Relaxed point defects in Bi3OTe3 (P63/m)

Each is one defect in a periodic cell, named by the atoms that it adds and removes. Nearby atoms may have rearranged, and its site needn't be the most stable one. Unless it was free, the lattice is the bulk crystal's, which may come from another functional.

One Bi vacancy (Bi23O8Te24), relaxed in r2SCAN+rVV10:
55
Lattice="-4.4962 7.7877 -6.4788 0 0 -12.9575 -13.4886 -7.7877 -25.915" pbc="T T T"
O -13.575 -2.624 -37.253
Bi -14.91 -1.027 -37.253
Bi -11.226 -5.536 -34.097
Te -14.947 -0.677 -34.003
Bi -12.122 0.852 -34.045
O -13.514 2.573 -33.98
Te -14.452 -4.801 -33.938
Te -11.417 -5.494 -30.774
Bi -14.341 -4.61 -30.774
O -13.49 -2.568 -30.774
Bi -11.309 -2.353 -30.774
Bi -14.848 -0.716 -30.774
Te -12.002 0.643 -30.774
Te -14.452 -4.801 -27.61
O -13.514 2.573 -27.568
Bi -11.226 -5.536 -27.451
Bi -8.182 -3.143 -27.508
Te -11.109 -2.335 -27.535
Te -14.947 -0.677 -27.545
Bi -12.122 0.852 -27.503
Te -9.945 2.963 -27.533
Te -11.767 -5.627 -24.295
Te -8.026 -2.944 -24.295
Bi -11.502 -2.496 -24.295
Te -12 0.611 -24.295
Te -6.896 2.301 -24.295
Bi -9.849 3.114 -24.295
O -8.987 5.164 -24.295
Bi -8.182 -3.143 -21.083
Te -11.109 -2.335 -21.056
Te -5.953 -0.682 -21.055
Te -9.945 2.963 -21.058
Te -6.588 5.464 -21.054
Bi -6.678 2.261 -21.036
Te -8.042 -2.984 -17.817
Bi -5.822 -0.885 -17.817
Te -3.01 0.639 -17.817
Te -6.907 2.287 -17.817
Bi -9.867 3.162 -17.817
Te -3.546 4.907 -17.817
O -8.978 5.196 -17.817
Bi -6.782 5.527 -17.817
Te -5.953 -0.682 -14.578
Bi -3.059 0.875 -14.581
Bi -6.678 2.261 -14.597
O -4.479 2.574 -14.591
Bi -3.641 4.638 -14.56
Te -6.588 5.464 -14.579
Bi -5.769 -0.794 -11.338
Te -2.982 0.677 -11.338
Te -3.572 4.686 -11.338
Bi -6.714 5.457 -11.338
Bi -3.059 0.875 -8.094
O -4.479 2.574 -8.084
Bi -3.641 4.638 -8.116
